Relaxed structures: Fm-3m Cu(111) on Cmc21 Mg2PN3(100)

15 cells of Cu(111) on 3 of Mg2PN3(100), with [01-1] along [01-1]; the film is strained by +0.1% and −4.4% in the plane and +1.5% along its normal. The learned potential PET-MAD placed the film on the substrate, for up to three pairs of terminations. DFT then relaxed up to 6 Å on each side of the interface, with the rest of the substrate held and the rest of the film rigid, and the same atoms of each slab alone.

The interface (Cu90Mg48N72P24), relaxed in r2SCAN+rVV10:
234
Lattice="4.6866 5.6369 0 -9.3732 5.6369 0 0 0 43.2" pbc="T T F"
Mg -2.306 1.897 6.507
Mg -4.649 3.744 6.508
Mg 0.037 3.744 6.508
Mg -6.992 7.534 6.507
Mg -2.306 7.534 6.507
Mg -4.649 9.381 6.508
N -0.215 1.73 6.611
N -2.558 3.909 6.612
N 2.129 3.909 6.612
N -4.902 7.367 6.611
N -0.215 7.367 6.611
N -2.558 9.546 6.612
P 0.104 0.933 7.977
P -6.926 4.706 7.979
P -2.24 4.706 7.979
P 2.447 4.706 7.979
N -5.26 5.025 8.002
N -0.573 5.025 8.002
N 4.113 5.025 8.002
N -7.603 6.251 8.002
N -2.916 6.251 8.002
N 1.771 6.251 8.002
P -4.583 6.57 7.977
P 0.104 6.57 7.977
N -0.231 1.713 9.367
N -2.575 3.925 9.367
N 2.111 3.925 9.367
N -4.918 7.35 9.367
N -0.231 7.35 9.367
N -2.575 9.562 9.367
Mg -2.352 1.876 9.595
Mg -4.696 3.761 9.593
Mg -0.009 3.761 9.593
Mg -7.039 7.513 9.595
Mg -2.352 7.513 9.595
Mg -4.696 9.398 9.593
Mg -0.007 0.936 11.269
Mg -7.037 4.701 11.269
Mg -2.35 4.701 11.269
Mg 2.336 4.701 11.269
Mg -4.694 6.573 11.269
Mg -0.007 6.573 11.269
N -4.923 4.527 11.491
N -0.237 4.527 11.491
N -7.266 6.746 11.491
N -2.58 6.747 11.491
N 2.107 6.747 11.491
N -4.923 10.164 11.491
P -2.243 1.905 12.854
N -0.58 2.199 12.854
N -2.923 3.438 12.854
N 1.763 3.438 12.854
P -4.586 3.731 12.854
P 0.101 3.732 12.854
P -6.929 7.542 12.854
P -2.243 7.542 12.854
N -5.267 7.836 12.854
N -0.58 7.836 12.854
N -2.923 9.075 12.854
P -4.586 9.368 12.854
N -4.923 4.527 14.217
N -0.237 4.527 14.217
N -7.266 6.746 14.217
N -2.58 6.747 14.217
N 2.107 6.747 14.217
N -4.923 10.164 14.217
Mg -0.007 0.936 14.44
Mg -7.037 4.701 14.44
Mg -2.35 4.701 14.44
Mg 2.336 4.701 14.44
Mg -4.694 6.573 14.44
Mg -0.007 6.573 14.44
Mg -2.35 1.882 16.118
Mg -4.694 3.755 16.118
Mg -0.007 3.755 16.118
Mg -7.037 7.519 16.118
Mg -2.35 7.519 16.118
Mg -4.694 9.392 16.118
N -0.237 1.709 16.341
N -2.58 3.928 16.341
N 2.107 3.928 16.341
N -4.923 7.346 16.341
N -0.237 7.346 16.341
N -2.58 9.565 16.341
P 0.101 0.913 17.704
P -6.929 4.724 17.704
P -2.243 4.724 17.704
P 2.444 4.724 17.704
N -5.267 5.017 17.704
N -0.58 5.017 17.704
N 4.107 5.017 17.704
N -7.61 6.257 17.704
N -2.923 6.257 17.704
N 1.763 6.257 17.704
P -4.586 6.55 17.704
P 0.101 6.55 17.704
N -0.237 1.709 19.067
N -2.58 3.928 19.067
N 2.107 3.928 19.067
N -4.923 7.346 19.067
N -0.237 7.346 19.067
N -2.58 9.565 19.067
Mg -2.354 1.88 19.29
Mg -4.689 3.753 19.287
Mg -0.006 3.755 19.288
Mg -7.045 7.528 19.293
Mg -2.351 7.516 19.299
Mg -4.701 9.393 19.272
Mg -7.01 4.754 20.922
Mg -0.028 0.952 20.98
Mg -2.345 4.677 20.981
Mg 2.305 4.711 20.983
Mg -4.67 6.58 20.975
Mg -0.019 6.58 20.986
N -4.956 10.193 21.12
N -4.911 4.532 21.188
N -0.214 4.524 21.196
N -2.558 6.712 21.211
N -7.29 6.788 21.209
N 2.1 6.771 21.201
N -2.91 9.101 22.416
P -2.249 7.58 22.542
N -5.255 7.893 22.506
P -4.567 9.42 22.477
P -2.243 1.919 22.574
N -0.578 2.202 22.576
N -2.936 3.45 22.583
N 1.756 3.474 22.63
P -4.598 3.736 22.567
P 0.083 3.74 22.583
P -6.907 7.583 22.57
N -0.585 7.84 22.575
N -4.804 10.27 23.821
N -4.968 4.592 23.897
N -0.376 4.558 23.907
N -7.152 6.738 23.929
N 2.086 6.706 23.908
N -2.654 6.866 23.948
Mg -7.138 4.691 24.013
Mg -2.491 4.785 24.142
Mg -4.798 6.664 24.127
Mg 0.111 1.004 24.166
Mg 2.494 4.684 24.182
Mg -0.013 6.583 24.181
Cu -0.482 3.62 25.717
Cu -2.176 1.649 25.808
Cu -2.431 7.891 25.772
Cu -5.437 4.229 25.947
Cu -6.627 6.577 26.14
Cu -4.915 8.362 26.445
Cu -3.388 10.242 26.441
Cu 1.934 3.187 26.512
Cu -3.02 3.843 26.527
Cu 3.534 5.054 26.601
Cu 1.045 5.405 26.569
Cu -1.457 5.726 26.612
Cu -3.948 6.104 26.578
Cu 0.04 7.649 26.591
Cu 0.233 1.425 26.657
Cu -2.074 9.367 28.217
Cu -1.696 2.998 28.279
Cu -5.319 5.654 28.441
Cu -4.34 3.434 28.54
Cu -7.761 6.035 28.451
Cu 1.359 6.838 28.508
Cu -3.662 7.55 28.487
Cu -6.198 7.9 28.476
Cu -0.891 0.763 28.639
Cu 0.703 2.684 28.612
Cu 2.241 4.541 28.596
Cu -0.234 4.911 28.579
Cu -2.771 5.255 28.593
Cu -1.213 7.154 28.584
Cu -4.612 9.779 28.553
Cu -3.109 2.591 30.547
Cu -6.574 5.18 30.529
Cu -0.639 2.199 30.611
Cu 0.936 4.074 30.643
Cu -1.568 4.438 30.587
Cu -4.089 4.828 30.61
Cu -9.047 5.57 30.613
Cu 2.481 5.949 30.64
Cu 0.008 6.344 30.605
Cu -2.515 6.694 30.619
Cu -5.002 7.072 30.562
Cu -7.49 7.439 30.596
Cu -0.958 8.586 30.587
Cu -3.412 8.953 30.552
Cu -5.935 9.32 30.606
Cu 0.527 1.375 32.67
Cu -1.972 1.751 32.67
Cu 2.089 3.254 32.67
Cu -0.41 3.63 32.67
Cu -2.91 4.006 32.67
Cu -5.409 4.381 32.67
Cu -7.909 4.757 32.67
Cu 3.651 5.133 32.67
Cu 1.152 5.509 32.67
Cu -1.348 5.885 32.67
Cu -3.847 6.26 32.67
Cu -6.347 6.636 32.67
Cu 0.214 7.764 32.67
Cu -2.285 8.139 32.67
Cu -4.784 8.515 32.67
Cu -0.825 0.901 34.725
Cu 0.737 2.78 34.725
Cu -1.763 3.155 34.725
Cu -4.262 3.531 34.725
Cu 2.299 4.659 34.725
Cu -0.2 5.034 34.725
Cu -2.7 5.41 34.725
Cu -5.199 5.786 34.725
Cu -7.699 6.162 34.725
Cu 1.362 6.913 34.725
Cu -1.138 7.289 34.725
Cu -3.637 7.665 34.725
Cu -6.137 8.041 34.725
Cu -2.075 9.544 34.725
Cu -4.575 9.92 34.725
Cu -0.611 2.314 36.781
Cu -3.11 2.689 36.781
Cu 0.952 4.193 36.781
Cu -1.548 4.569 36.781
Cu -4.047 4.944 36.781
Cu -6.547 5.32 36.781
Cu -9.046 5.696 36.781
Cu 2.514 6.072 36.781
Cu 0.014 6.447 36.781
Cu -2.485 6.823 36.781
Cu -4.985 7.199 36.781
Cu -7.484 7.575 36.781
Cu -0.923 8.702 36.781
Cu -3.423 9.078 36.781
Cu -5.922 9.454 36.781

The strained slab of Fm-3m Cu(111) alone (Cu90), relaxed in r2SCAN+rVV10:
90
Lattice="4.6866 5.6369 0 -9.3732 5.6369 0 0 0 24" pbc="T T F"
Cu 0.475 1.242 6.803
Cu -2.024 1.617 6.803
Cu 2.038 3.121 6.803
Cu -0.462 3.496 6.803
Cu -2.962 3.872 6.803
Cu -5.461 4.248 6.803
Cu 3.6 5 6.803
Cu 1.1 5.375 6.803
Cu -1.399 5.751 6.803
Cu -3.899 6.127 6.803
Cu -6.398 6.503 6.803
Cu 0.163 7.63 6.803
Cu -2.337 8.006 6.803
Cu -4.836 8.382 6.803
Cu -3.274 10.261 6.803
Cu -0.876 0.803 8.874
Cu 0.686 2.682 8.874
Cu -1.813 3.058 8.874
Cu -4.313 3.434 8.874
Cu 2.249 4.561 8.874
Cu -0.251 4.937 8.874
Cu -2.75 5.313 8.874
Cu -5.25 5.689 8.874
Cu -7.749 6.064 8.874
Cu 1.311 6.816 8.874
Cu -1.188 7.192 8.874
Cu -3.688 7.568 8.874
Cu -6.187 7.944 8.874
Cu -2.126 9.447 8.874
Cu -4.625 9.822 8.874
Cu -0.638 2.218 10.956
Cu -3.138 2.594 10.956
Cu 0.924 4.097 10.956
Cu -1.576 4.473 10.956
Cu -4.075 4.848 10.956
Cu -6.575 5.224 10.956
Cu -9.074 5.6 10.956
Cu 2.486 5.976 10.956
Cu -0.013 6.352 10.956
Cu -2.513 6.727 10.956
Cu -5.012 7.103 10.956
Cu -7.512 7.479 10.956
Cu -0.951 8.606 10.956
Cu -3.45 8.982 10.956
Cu -5.95 9.358 10.956
Cu 0.504 1.401 13.03
Cu -1.995 1.776 13.03
Cu 2.066 3.28 13.03
Cu -0.433 3.655 13.03
Cu -2.933 4.031 13.03
Cu -5.432 4.407 13.03
Cu -7.932 4.783 13.03
Cu 3.628 5.159 13.03
Cu 1.129 5.534 13.03
Cu -1.371 5.91 13.03
Cu -3.87 6.286 13.03
Cu -6.37 6.662 13.03
Cu 0.192 7.789 13.03
Cu -2.308 8.165 13.03
Cu -4.807 8.541 13.03
Cu -0.848 0.926 15.084
Cu 0.714 2.805 15.084
Cu -1.786 3.181 15.084
Cu -4.285 3.557 15.084
Cu 2.276 4.684 15.084
Cu -0.223 5.06 15.084
Cu -2.723 5.436 15.084
Cu -5.222 5.812 15.084
Cu -7.722 6.187 15.084
Cu 1.339 6.939 15.084
Cu -1.161 7.315 15.084
Cu -3.66 7.691 15.084
Cu -6.16 8.066 15.084
Cu -2.098 9.57 15.084
Cu -4.598 9.945 15.084
Cu -0.634 2.339 17.14
Cu -3.133 2.715 17.14
Cu 0.929 4.218 17.14
Cu -1.571 4.594 17.14
Cu -4.07 4.97 17.14
Cu -6.57 5.346 17.14
Cu -9.069 5.721 17.14
Cu 2.491 6.097 17.14
Cu -0.009 6.473 17.14
Cu -2.508 6.849 17.14
Cu -5.008 7.225 17.14
Cu -7.507 7.6 17.14
Cu -0.946 8.728 17.14
Cu -3.446 9.104 17.14
Cu -5.945 9.479 17.14
